Relaxed structures from a DFT study of these cases:
- HfCl4 adsorbed on a full inhibitor layer of (dimethylamino)trimethylsilane (bound by SiMe3(NMe2) → SiC4H12N* + CH3*; 0.9 per nm²) on bare amorphous Al2O3
- the reaction HfCl4 → HfCl3* + Cl* at a full inhibitor layer of (dimethylamino)trimethylsilane (bound by SiMe3(NMe2) → SiC4H12N* + CH3*; 0.9 per nm²) on bare amorphous Al2O3
- the reaction O-[C4H12NSi]* + HfCl4 → O-HfCl3* + [C4H12NSi]Cl* at a full inhibitor layer of (dimethylamino)trimethylsilane (bound by SiMe3(NMe2) → SiC4H12N* + CH3*; 0.9 per nm²) on bare amorphous Al2O3

They can include metastable forms and reference structures, such as a clean host or a free molecule. Learned potentials proposed many of the starting structures, and made any amorphous part.

A slab (Al36C5Cl4H21HfNO57Si), relaxed in r2SCAN+rVV10 with the first 52 atoms held:
126
Lattice="10.3634 0 0 -0.0736 10.699 0 0 0 27.5" pbc="T T F"
H 0.559 4.656 6
H 9.607 0.713 6.199
H 5.632 10.403 6.731
O 0.467 5.129 6.829
O 9.748 10.666 6.761
H 9.216 6.821 7.071
O 5.081 10.394 7.52
H 5.85 3.325 7.611
H 1.074 0.032 7.696
O 8.667 6.339 7.703
O 9.895 2.857 7.856
O 7.309 9.059 7.923
O 7.394 1.112 8.008
O 5.21 2.731 8.013
O 2.407 3.369 8.13
Al 9.449 4.684 8.081
Al 1.776 5.05 8.104
O 2.843 6.349 8.106
Al 8.641 10.293 8.097
O 1.708 0.529 8.281
Al 1.059 2.227 8.485
Al 5.694 1.061 8.626
O 7.882 4.029 8.639
O 9.609 8.793 8.656
Al 8.473 2.212 8.85
Al 5.698 9.097 8.78
Al 8.071 7.672 8.858
O 3.776 9.044 9.201
Al 3.864 3.176 9.336
O 0.419 4.942 9.326
O 9.387 0.712 9.424
Al 3.141 7.388 9.432
O 4.031 1.361 9.509
O 6.329 7.542 9.528
Al 2.936 10.63 9.5
O 5.972 10.427 9.972
Al 6.879 4.149 10.114
O 0.801 2.328 10.245
O 5.134 4.168 10.174
Al 10.305 8.272 10.16
O 1.593 7.613 10.329
O 9.011 7.104 10.36
O 7.605 2.534 10.503
O 2.728 4.054 10.619
Al 0.226 0.58 10.739
O 4.096 6.629 10.674
Al 0.954 4.024 10.781
O 1.936 10.629 10.955
O 7.274 5.504 11.122
Al 5.875 6.843 11.183
O 9.971 9.604 11.252
Al 4.009 4.947 11.604
Al 5.885 10.131 11.681
Al 8.972 6.007 11.785
Al 8.127 1.881 12.016
O 10.127 4.536 12.027
Al 1.855 7.211 12.031
O 9.818 1.389 12.248
O 6.273 8.404 12.162
O 7.316 0.343 12.388
O 0.127 7.303 12.479
O 2.416 5.645 12.607
O 5.209 5.952 12.632
O 4.397 10.533 12.593
Al 2.482 10.382 12.652
O 4.456 3.54 12.766
O 2.61 8.516 12.923
Al 10.109 8.971 12.912
O 2.254 1.44 13.181
O 7.452 2.809 13.316
O 8.584 5.788 13.526
O 0.803 10.199 13.566
Al 0.445 1.254 13.81
Al 3.402 2.562 13.776
Al 5.872 3.211 13.842
Al 6.914 8.394 13.822
O 8.574 9.033 13.784
Al 9.801 4.417 13.911
Al 7.912 10.691 14.008
Al 2.318 5.484 14.334
Al 5.141 6.075 14.336
Al 4.87 0.02 14.373
O 0.374 2.947 14.434
O 4.877 1.796 14.497
O 6.396 9.964 14.589
Al 2.743 8.324 14.731
O 9.099 1.009 14.84
O 6.514 7.064 14.824
O 2.833 3.876 14.856
O 6.026 4.641 14.908
O 3.556 6.644 14.891
O 0.672 5.359 15.021
Al 7.655 5.551 15.012
O 3.66 9.701 15.122
O 8.648 4.081 15.332
O 1.213 7.904 15.388
Al 8.454 2.398 15.794
Cl 1.783 1.034 16.067
H 9.286 9.376 16.137
O 8.699 6.542 16.219
Al 0.189 6.8 16.183
Hf 1.399 3.422 16.265
H 6.491 0.856 16.615
H 5.957 2.521 16.661
C 6.833 1.883 16.774
H 6.794 9.052 16.855
H 0.353 9.88 17.012
C 9.723 9.459 17.131
H 5.889 7.732 17.585
Cl 9.825 2.591 17.684
Si 8.289 7.231 17.691
C 6.803 8.325 17.666
H 9.112 10.132 17.742
H 7.107 1.937 17.834
Cl 3.223 3.208 17.84
Cl 1.154 5.539 17.787
N 9.833 8.117 17.754
H 6.752 8.873 18.613
H 7.265 5.297 18.751
H 1.209 8.536 18.867
C 8.123 5.933 18.996
C 0.17 8.25 19.044
H 8.997 5.287 19.072
H 0.154 7.311 19.592
H 10.064 9.03 19.653
H 7.922 6.377 19.974

A slab (Al36C5Cl4H21HfNO57Si), relaxed in r2SCAN+rVV10 with the first 52 atoms held:
126
Lattice="10.3634 0 0 -0.0736 10.699 0 0 0 27.5" pbc="T T F"
H 0.559 4.656 6
H 9.607 0.713 6.199
H 5.632 10.403 6.731
O 0.467 5.129 6.829
O 9.748 10.666 6.761
H 9.216 6.821 7.071
O 5.081 10.394 7.52
H 5.85 3.325 7.611
H 1.074 0.032 7.696
O 8.667 6.339 7.703
O 9.895 2.857 7.856
O 7.309 9.059 7.923
O 7.394 1.112 8.008
O 5.21 2.731 8.013
O 2.407 3.369 8.13
Al 9.449 4.684 8.081
Al 1.776 5.05 8.104
O 2.843 6.349 8.106
Al 8.641 10.293 8.097
O 1.708 0.529 8.281
Al 1.059 2.227 8.485
Al 5.694 1.061 8.626
O 7.882 4.029 8.639
O 9.609 8.793 8.656
Al 8.473 2.212 8.85
Al 5.698 9.097 8.78
Al 8.071 7.672 8.858
O 3.776 9.044 9.201
Al 3.864 3.176 9.336
O 0.419 4.942 9.326
O 9.387 0.712 9.424
Al 3.141 7.388 9.432
O 4.031 1.361 9.509
O 6.329 7.542 9.528
Al 2.936 10.63 9.5
O 5.972 10.427 9.972
Al 6.879 4.149 10.114
O 0.801 2.328 10.245
O 5.134 4.168 10.174
Al 10.305 8.272 10.16
O 1.593 7.613 10.329
O 9.011 7.104 10.36
O 7.605 2.534 10.503
O 2.728 4.054 10.619
Al 0.226 0.58 10.739
O 4.096 6.629 10.674
Al 0.954 4.024 10.781
O 1.936 10.629 10.955
O 7.274 5.504 11.122
Al 5.875 6.843 11.183
O 9.971 9.604 11.252
Al 4.009 4.947 11.604
Al 5.901 10.147 11.687
Al 8.957 6.012 11.772
Al 8.113 1.898 12.018
O 10.131 4.57 12.013
Al 1.864 7.169 12.048
O 9.802 1.399 12.192
O 6.271 8.418 12.179
O 7.311 0.366 12.434
O 0.139 7.315 12.496
O 5.217 5.945 12.635
O 4.415 10.58 12.598
O 2.436 5.587 12.654
Al 2.501 10.391 12.656
O 4.424 3.534 12.792
O 2.607 8.524 12.892
Al 10.124 8.989 12.916
O 2.258 1.467 13.239
O 7.455 2.902 13.246
O 8.561 5.83 13.508
O 0.815 10.247 13.541
Al 0.436 1.293 13.687
Al 5.894 3.257 13.812
Al 6.926 8.418 13.842
O 8.588 9.051 13.796
Al 3.408 2.57 13.855
Al 9.825 4.496 13.89
Al 8.009 0.012 14.054
Al 5.115 6.113 14.342
Al 4.898 0.039 14.377
O 0.256 2.939 14.372
Al 2.37 5.355 14.411
O 4.918 1.83 14.564
O 6.415 9.991 14.637
Al 2.726 8.355 14.697
O 9.16 1 14.839
O 3.504 6.68 14.834
O 6.481 7.094 14.84
O 6.011 4.664 14.907
O 0.694 5.49 14.896
Al 7.639 5.578 15
O 3.045 3.851 15.089
O 3.643 9.739 15.069
O 8.68 4.168 15.366
O 1.163 8.136 15.39
Al 9.385 2.581 15.702
Al 0.167 6.864 15.84
O 8.723 6.73 16.069
Cl 2.271 1.296 16.464
Hf 3.616 3.2 17.044
H 8.996 9.644 16.963
H 7.297 9.296 17.297
Cl 5.741 2.356 17.54
Cl 3.999 5.535 17.534
C 9.526 2.254 17.62
Si 8.647 7.305 17.631
C 8.32 9.116 17.642
H 9.487 1.184 17.838
N 0.062 6.98 17.841
H 10.136 4.87 17.923
H 0.77 8.972 17.989
H 0.091 2.615 18.068
H 8.697 2.723 18.159
H 1.388 5.432 18.403
H 1.951 7.726 18.401
H 7.685 5.209 18.519
C 0.322 5.649 18.455
H 6.507 6.522 18.488
C 0.903 8.015 18.488
H 8.419 9.561 18.633
C 7.552 6.279 18.695
Cl 2.596 3.085 19.175
H 0.02 5.634 19.506
H 0.649 8.106 19.547
H 7.727 6.473 19.755

A slab (Al36C5H21NO57Si), relaxed in r2SCAN+rVV10 with the first 52 atoms held:
121
Lattice="10.3634 0 0 -0.0736 10.699 0 0 0 27.5" pbc="T T F"
H 0.559 4.656 6
H 9.607 0.713 6.199
H 5.632 10.403 6.731
O 0.467 5.129 6.829
O 9.748 10.666 6.761
H 9.216 6.821 7.071
O 5.081 10.394 7.52
H 5.85 3.325 7.611
H 1.074 0.032 7.696
O 8.667 6.339 7.703
O 9.895 2.857 7.856
O 7.309 9.059 7.923
O 7.394 1.112 8.008
O 5.21 2.731 8.013
O 2.407 3.369 8.13
Al 9.449 4.684 8.081
Al 1.776 5.05 8.104
O 2.843 6.349 8.106
Al 8.641 10.293 8.097
O 1.708 0.529 8.281
Al 1.059 2.227 8.485
Al 5.694 1.061 8.626
O 7.882 4.029 8.639
O 9.609 8.793 8.656
Al 8.473 2.212 8.85
Al 5.698 9.097 8.78
Al 8.071 7.672 8.858
O 3.776 9.044 9.201
Al 3.864 3.176 9.336
O 0.419 4.942 9.326
O 9.387 0.712 9.424
Al 3.141 7.388 9.432
O 4.031 1.361 9.509
O 6.329 7.542 9.528
Al 2.936 10.63 9.5
O 5.972 10.427 9.972
Al 6.879 4.149 10.114
O 0.801 2.328 10.245
O 5.134 4.168 10.174
Al 10.305 8.272 10.16
O 1.593 7.613 10.329
O 9.011 7.104 10.36
O 7.605 2.534 10.503
O 2.728 4.054 10.619
Al 0.226 0.58 10.739
O 4.096 6.629 10.674
Al 0.954 4.024 10.781
O 1.936 10.629 10.955
O 7.274 5.504 11.122
Al 5.875 6.843 11.183
O 9.971 9.604 11.252
Al 4.009 4.947 11.604
Al 5.855 10.138 11.683
Al 8.96 6.022 11.755
Al 8.116 1.864 12.025
O 10.125 4.598 12
Al 1.885 7.194 12.051
O 9.793 1.381 12.162
O 6.233 8.409 12.155
O 7.273 0.357 12.418
O 0.159 7.322 12.494
O 2.474 5.625 12.617
O 5.213 5.947 12.644
O 4.381 10.56 12.609
O 4.528 3.465 12.749
Al 2.471 10.392 12.683
Al 10.098 8.977 12.896
O 2.618 8.517 12.956
O 2.236 1.442 13.354
O 7.553 2.734 13.501
O 8.533 5.892 13.475
O 0.795 10.214 13.53
Al 0.38 1.27 13.707
O 8.54 8.961 13.732
Al 6.873 8.359 13.812
Al 3.423 2.594 13.868
Al 5.886 3.192 13.902
Al 9.852 4.578 13.892
Al 7.904 10.605 14.015
O 10.335 2.914 14.291
Al 4.873 0.026 14.388
Al 2.38 5.345 14.365
Al 5.08 6.05 14.353
O 4.931 1.787 14.579
O 6.378 9.925 14.604
O 9.194 0.837 14.743
O 0.7 5.578 14.783
Al 2.733 8.364 14.767
O 2.95 3.859 14.915
O 6.052 4.653 14.904
O 3.504 6.665 14.923
O 6.427 7.081 14.862
Al 7.631 5.667 14.979
Al 8.67 2.566 15.137
O 3.599 9.791 15.145
O 8.717 4.351 15.394
O 1.212 8.171 15.567
Al 0.177 6.879 15.793
O 8.738 6.881 16.084
H 7.147 1.065 16.733
C 7.556 2.08 16.72
H 6.726 2.768 16.908
H 10.107 4.407 17.277
H 8.213 2.14 17.603
H 1.446 4.721 17.636
Si 8.797 6.904 17.74
N 0.189 6.424 17.758
H 9.252 9.318 17.834
C 0.421 4.962 17.927
H 7.779 4.673 18.028
H 7.573 8.949 18.204
H 2.158 6.918 18.306
H 6.63 5.976 18.357
H 1.022 8.262 18.391
C 8.604 8.624 18.375
C 7.667 5.655 18.492
C 1.139 7.197 18.582
H 0.265 4.668 18.969
H 8.811 8.713 19.444
H 7.837 5.553 19.567
H 0.992 6.989 19.646

A slab (Al36C5H21NO57Si), relaxed in r2SCAN+rVV10 with the first 52 atoms held:
121
Lattice="10.3634 0 0 -0.0736 10.699 0 0 0 27.5" pbc="T T F"
H 0.559 4.656 6
H 9.607 0.713 6.199
H 5.632 10.403 6.731
O 0.467 5.129 6.829
O 9.748 10.666 6.761
H 9.216 6.821 7.071
O 5.081 10.394 7.52
H 5.85 3.325 7.611
H 1.074 0.032 7.696
O 8.667 6.339 7.703
O 9.895 2.857 7.856
O 7.309 9.059 7.923
O 7.394 1.112 8.008
O 5.21 2.731 8.013
O 2.407 3.369 8.13
Al 9.449 4.684 8.081
Al 1.776 5.05 8.104
O 2.843 6.349 8.106
Al 8.641 10.293 8.097
O 1.708 0.529 8.281
Al 1.059 2.227 8.485
Al 5.694 1.061 8.626
O 7.882 4.029 8.639
O 9.609 8.793 8.656
Al 8.473 2.212 8.85
Al 5.698 9.097 8.78
Al 8.071 7.672 8.858
O 3.776 9.044 9.201
Al 3.864 3.176 9.336
O 0.419 4.942 9.326
O 9.387 0.712 9.424
Al 3.141 7.388 9.432
O 4.031 1.361 9.509
O 6.329 7.542 9.528
Al 2.936 10.63 9.5
O 5.972 10.427 9.972
Al 6.879 4.149 10.114
O 0.801 2.328 10.245
O 5.134 4.168 10.174
Al 10.305 8.272 10.16
O 1.593 7.613 10.329
O 9.011 7.104 10.36
O 7.605 2.534 10.503
O 2.728 4.054 10.619
Al 0.226 0.58 10.739
O 4.096 6.629 10.674
Al 0.954 4.024 10.781
O 1.936 10.629 10.955
O 7.274 5.504 11.122
Al 5.875 6.843 11.183
O 9.971 9.604 11.252
Al 4.009 4.947 11.604
Al 5.855 10.138 11.683
Al 8.96 6.023 11.756
Al 8.115 1.864 12.025
O 10.126 4.599 12
Al 1.885 7.194 12.051
O 9.793 1.381 12.162
O 6.232 8.409 12.155
O 7.272 0.357 12.418
O 0.158 7.322 12.493
O 2.474 5.625 12.616
O 5.213 5.947 12.643
O 4.381 10.559 12.609
O 4.528 3.465 12.749
Al 2.471 10.391 12.684
Al 10.098 8.977 12.896
O 2.618 8.517 12.955
O 2.236 1.441 13.353
O 7.552 2.733 13.5
O 8.533 5.892 13.475
O 0.795 10.214 13.53
Al 0.38 1.269 13.706
O 8.54 8.961 13.733
Al 6.873 8.359 13.811
Al 3.422 2.594 13.868
Al 5.886 3.193 13.901
Al 9.852 4.577 13.891
Al 7.903 10.605 14.016
O 10.335 2.914 14.29
Al 4.873 0.026 14.388
Al 2.38 5.344 14.364
Al 5.08 6.05 14.352
O 4.93 1.787 14.577
O 6.377 9.924 14.604
O 9.194 0.837 14.743
O 0.7 5.577 14.782
Al 2.732 8.364 14.766
O 2.948 3.858 14.914
O 6.052 4.653 14.904
O 3.504 6.664 14.922
O 6.428 7.08 14.862
Al 7.631 5.667 14.98
Al 8.668 2.566 15.135
O 3.597 9.791 15.144
O 8.717 4.351 15.392
O 1.212 8.172 15.567
Al 0.178 6.877 15.792
O 8.738 6.881 16.085
H 7.13 1.069 16.723
C 7.55 2.081 16.715
H 6.726 2.775 16.907
H 10.083 4.409 17.28
H 8.208 2.129 17.597
H 1.428 4.703 17.624
Si 8.804 6.914 17.741
N 0.191 6.421 17.757
H 9.293 9.319 17.81
C 0.409 4.957 17.924
H 7.771 4.694 18.05
H 7.611 8.984 18.197
H 2.164 6.899 18.306
H 6.63 6.007 18.361
H 1.039 8.25 18.392
C 8.637 8.642 18.363
C 7.664 5.681 18.504
C 1.148 7.185 18.581
H 0.258 4.666 18.968
H 8.855 8.737 19.428
H 7.829 5.589 19.58
H 0.999 6.976 19.645

A slab (Al36C5H21NO57Si), relaxed in r2SCAN+rVV10 with the first 52 atoms held:
121
Lattice="10.3634 0 0 -0.0736 10.699 0 0 0 27.5" pbc="T T F"
H 0.559 4.656 6
H 9.607 0.713 6.199
H 5.632 10.403 6.731
O 0.467 5.129 6.829
O 9.748 10.666 6.761
H 9.216 6.821 7.071
O 5.081 10.394 7.52
H 5.85 3.325 7.611
H 1.074 0.032 7.696
O 8.667 6.339 7.703
O 9.895 2.857 7.856
O 7.309 9.059 7.923
O 7.394 1.112 8.008
O 5.21 2.731 8.013
O 2.407 3.369 8.13
Al 9.449 4.684 8.081
Al 1.776 5.05 8.104
O 2.843 6.349 8.106
Al 8.641 10.293 8.097
O 1.708 0.529 8.281
Al 1.059 2.227 8.485
Al 5.694 1.061 8.626
O 7.882 4.029 8.639
O 9.609 8.793 8.656
Al 8.473 2.212 8.85
Al 5.698 9.097 8.78
Al 8.071 7.672 8.858
O 3.776 9.044 9.201
Al 3.864 3.176 9.336
O 0.419 4.942 9.326
O 9.387 0.712 9.424
Al 3.141 7.388 9.432
O 4.031 1.361 9.509
O 6.329 7.542 9.528
Al 2.936 10.63 9.5
O 5.972 10.427 9.972
Al 6.879 4.149 10.114
O 0.801 2.328 10.245
O 5.134 4.168 10.174
Al 10.305 8.272 10.16
O 1.593 7.613 10.329
O 9.011 7.104 10.36
O 7.605 2.534 10.503
O 2.728 4.054 10.619
Al 0.226 0.58 10.739
O 4.096 6.629 10.674
Al 0.954 4.024 10.781
O 1.936 10.629 10.955
O 7.274 5.504 11.122
Al 5.875 6.843 11.183
O 9.971 9.604 11.252
Al 4.009 4.947 11.604
Al 5.895 10.14 11.685
Al 8.954 6.012 11.77
Al 8.112 1.902 12.024
O 10.12 4.565 12.006
Al 1.864 7.189 12.048
O 9.803 1.398 12.184
O 6.275 8.412 12.174
O 7.295 0.373 12.44
O 0.131 7.322 12.501
O 2.452 5.628 12.622
O 5.208 5.953 12.647
O 4.406 10.545 12.597
O 4.49 3.49 12.742
Al 2.498 10.393 12.669
O 2.606 8.527 12.924
Al 10.099 8.991 12.908
O 2.289 1.434 13.339
O 7.508 2.922 13.272
O 8.55 5.82 13.513
O 0.789 10.242 13.537
Al 0.442 1.289 13.665
Al 5.912 3.229 13.814
Al 6.897 8.381 13.845
O 8.564 9.02 13.795
Al 3.445 2.61 13.887
Al 9.806 4.476 13.87
Al 7.901 10.677 14.051
Al 4.88 0.038 14.37
O 0.2 2.911 14.367
Al 2.353 5.331 14.369
Al 5.08 6.056 14.358
O 4.976 1.802 14.553
O 6.385 9.949 14.637
Al 2.729 8.363 14.724
O 9.114 0.965 14.842
O 0.656 5.517 14.792
O 2.967 3.868 14.942
O 6.027 4.64 14.919
O 3.489 6.67 14.916
O 6.456 7.063 14.855
Al 7.619 5.563 14.992
O 3.588 9.796 15.111
O 8.678 4.177 15.424
O 1.161 8.17 15.43
Al 9.332 2.554 15.656
Al 0.145 6.875 15.723
O 8.726 6.739 16.1
H 0.126 4.559 17.447
C 9.598 2.026 17.532
H 0.117 1.381 17.596
H 1.759 5.161 17.723
N 0.257 6.651 17.741
Si 8.823 6.89 17.747
H 8.934 9.345 17.662
H 8.747 1.402 17.832
C 0.715 5.27 18.024
H 2.147 7.483 18.143
H 7.334 8.77 18.117
H 8.148 4.569 18.222
H 0.829 8.645 18.157
H 9.707 2.794 18.298
C 8.404 8.608 18.271
C 1.108 7.634 18.441
H 6.816 5.703 18.459
C 7.889 5.554 18.613
H 0.623 5.033 19.088
H 8.63 8.803 19.321
H 1.028 7.515 19.526
H 8.069 5.565 19.69

A slab (Al36C5Cl4H21HfNO57Si), relaxed in r2SCAN+rVV10 with the first 52 atoms held:
126
Lattice="10.3634 0 0 -0.0736 10.699 0 0 0 27.5" pbc="T T F"
H 0.559 4.656 6
H 9.607 0.713 6.199
H 5.632 10.403 6.731
O 0.467 5.129 6.829
O 9.748 10.666 6.761
H 9.216 6.821 7.071
O 5.081 10.394 7.52
H 5.85 3.325 7.611
H 1.074 0.032 7.696
O 8.667 6.339 7.703
O 9.895 2.857 7.856
O 7.309 9.059 7.923
O 7.394 1.112 8.008
O 5.21 2.731 8.013
O 2.407 3.369 8.13
Al 9.449 4.684 8.081
Al 1.776 5.05 8.104
O 2.843 6.349 8.106
Al 8.641 10.293 8.097
O 1.708 0.529 8.281
Al 1.059 2.227 8.485
Al 5.694 1.061 8.626
O 7.882 4.029 8.639
O 9.609 8.793 8.656
Al 8.473 2.212 8.85
Al 5.698 9.097 8.78
Al 8.071 7.672 8.858
O 3.776 9.044 9.201
Al 3.864 3.176 9.336
O 0.419 4.942 9.326
O 9.387 0.712 9.424
Al 3.141 7.388 9.432
O 4.031 1.361 9.509
O 6.329 7.542 9.528
Al 2.936 10.63 9.5
O 5.972 10.427 9.972
Al 6.879 4.149 10.114
O 0.801 2.328 10.245
O 5.134 4.168 10.174
Al 10.305 8.272 10.16
O 1.593 7.613 10.329
O 9.011 7.104 10.36
O 7.605 2.534 10.503
O 2.728 4.054 10.619
Al 0.226 0.58 10.739
O 4.096 6.629 10.674
Al 0.954 4.024 10.781
O 1.936 10.629 10.955
O 7.274 5.504 11.122
Al 5.875 6.843 11.183
O 9.971 9.604 11.252
Al 4.009 4.947 11.604
Al 5.842 10.157 11.72
Al 8.958 6.018 11.77
Al 8.109 1.885 12.009
O 10.14 4.573 11.996
Al 1.837 7.177 12.062
O 9.783 1.383 12.173
O 6.178 8.441 12.227
O 7.239 0.409 12.476
O 0.12 7.327 12.511
O 4.465 3.407 12.635
O 2.448 5.58 12.619
O 5.251 5.873 12.659
Al 2.412 10.352 12.66
O 4.351 10.648 12.73
O 2.635 8.509 12.908
Al 9.973 8.974 12.914
O 2.169 1.428 13.198
O 7.551 2.992 13.209
O 8.631 5.805 13.511
O 0.727 10.194 13.542
Al 5.933 3.214 13.647
Al 0.373 1.265 13.685
Al 3.458 2.425 13.678
O 8.427 9.002 13.79
Al 9.845 4.472 13.852
Al 6.505 8.509 14.071
Al 7.946 10.69 14.071
Al 2.403 5.158 14.339
O 0.231 2.935 14.353
Al 5.208 5.997 14.38
Al 4.817 10.605 14.54
O 4.965 1.873 14.588
Al 3.081 8.108 14.619
O 4.711 8.726 14.599
O 9.182 1.012 14.812
O 0.757 5.458 14.836
O 3.064 3.637 14.949
O 3.565 6.365 14.887
O 6.607 6.93 14.919
O 6.506 10.212 14.874
O 5.77 4.408 14.965
Al 7.963 5.798 15.104
O 8.706 4.235 15.452
O 1.57 8.086 15.456
Al 9.375 2.592 15.705
Cl 3.109 0.016 15.836
Al 0.495 6.866 15.828
O 9.047 6.874 16.138
Hf 4.594 3.294 16.394
Cl 6.534 2.152 17.192
H 9.535 9.598 17.353
H 0.523 1.63 17.519
C 9.882 2.064 17.513
Cl 4.791 5.371 17.601
H 0.204 4.692 17.687
H 9.191 1.278 17.83
N 0.529 6.79 17.821
Si 9.127 7.217 17.781
H 7.852 9.282 17.763
C 8.884 9.024 18.019
Cl 3.08 2.561 18.065
H 1.863 5.166 18.081
H 1.329 8.737 18.082
H 9.859 2.825 18.295
C 0.811 5.395 18.257
H 2.486 7.421 18.28
H 8.149 5.051 18.458
C 1.461 7.735 18.483
C 8.095 6.089 18.799
H 7.048 6.395 18.762
H 9.068 9.354 19.043
H 0.601 5.263 19.322
H 1.298 7.737 19.564
H 8.413 6.121 19.844

A slab (Al36C5Cl4H21HfNO57Si), relaxed in r2SCAN+rVV10 with the first 52 atoms held:
126
Lattice="10.3634 0 0 -0.0736 10.699 0 0 0 27.5" pbc="T T F"
H 0.559 4.656 6
H 9.607 0.713 6.199
H 5.632 10.403 6.731
O 0.467 5.129 6.829
O 9.748 10.666 6.761
H 9.216 6.821 7.071
O 5.081 10.394 7.52
H 5.85 3.325 7.611
H 1.074 0.032 7.696
O 8.667 6.339 7.703
O 9.895 2.857 7.856
O 7.309 9.059 7.923
O 7.394 1.112 8.008
O 5.21 2.731 8.013
O 2.407 3.369 8.13
Al 9.449 4.684 8.081
Al 1.776 5.05 8.104
O 2.843 6.349 8.106
Al 8.641 10.293 8.097
O 1.708 0.529 8.281
Al 1.059 2.227 8.485
Al 5.694 1.061 8.626
O 7.882 4.029 8.639
O 9.609 8.793 8.656
Al 8.473 2.212 8.85
Al 5.698 9.097 8.78
Al 8.071 7.672 8.858
O 3.776 9.044 9.201
Al 3.864 3.176 9.336
O 0.419 4.942 9.326
O 9.387 0.712 9.424
Al 3.141 7.388 9.432
O 4.031 1.361 9.509
O 6.329 7.542 9.528
Al 2.936 10.63 9.5
O 5.972 10.427 9.972
Al 6.879 4.149 10.114
O 0.801 2.328 10.245
O 5.134 4.168 10.174
Al 10.305 8.272 10.16
O 1.593 7.613 10.329
O 9.011 7.104 10.36
O 7.605 2.534 10.503
O 2.728 4.054 10.619
Al 0.226 0.58 10.739
O 4.096 6.629 10.674
Al 0.954 4.024 10.781
O 1.936 10.629 10.955
O 7.274 5.504 11.122
Al 5.875 6.843 11.183
O 9.971 9.604 11.252
Al 4.009 4.947 11.604
Al 5.861 10.18 11.716
Al 8.965 6.021 11.79
Al 8.126 1.89 12.007
O 10.128 4.564 12.021
Al 1.846 7.153 12.033
O 9.805 1.406 12.173
O 6.224 8.41 12.176
O 7.294 0.389 12.454
O 0.116 7.295 12.487
O 4.487 3.448 12.584
O 2.443 5.581 12.646
O 5.221 5.892 12.669
Al 2.536 10.397 12.727
O 4.436 10.676 12.682
O 2.58 8.511 12.855
Al 10.112 8.978 12.916
O 7.514 2.995 13.178
O 2.227 1.482 13.259
O 8.538 5.808 13.538
O 0.785 10.246 13.547
Al 5.926 3.344 13.609
Al 0.403 1.28 13.668
Al 3.415 2.619 13.668
Al 6.894 8.362 13.827
O 8.554 9.009 13.777
Al 9.797 4.447 13.886
Al 7.885 10.655 14.06
O 0.242 2.902 14.391
Al 2.357 5.363 14.408
Al 5.054 6.107 14.38
Al 4.873 0.098 14.601
O 4.919 2.005 14.571
O 6.357 9.911 14.601
Al 2.62 8.393 14.656
O 9.087 0.995 14.797
O 3.454 6.743 14.826
O 6.466 7.03 14.847
O 3.187 3.891 14.897
O 5.914 4.577 14.932
O 0.678 5.448 14.876
O 3.35 9.924 14.893
Al 7.639 5.554 15.058
O 1.061 8.121 15.336
O 8.663 4.126 15.377
Al 9.372 2.536 15.715
Al 0.135 6.807 15.823
O 8.698 6.68 16.148
Hf 4.588 3.186 16.492
H 9.309 9.583 16.836
Cl 5.236 0.651 16.941
H 7.603 9.448 17.29
Cl 4.153 5.435 17.415
H 0.135 1.177 17.524
C 9.718 1.944 17.535
C 8.622 9.17 17.581
Cl 2.678 2.492 17.682
Cl 6.634 3.401 17.729
Si 8.751 7.339 17.689
H 9.995 4.799 17.816
N 0.146 6.862 17.81
H 8.801 1.471 17.901
H 1.019 8.777 18.028
H 1.344 5.136 18.14
H 10.013 2.69 18.272
C 0.322 5.474 18.326
H 2.115 7.416 18.312
C 1.1 7.784 18.466
H 8.829 9.662 18.534
H 6.603 6.638 18.587
C 7.642 6.547 18.916
H 7.838 5.486 19.061
H 0.124 5.434 19.4
H 0.904 7.834 19.541
H 7.73 7.063 19.876
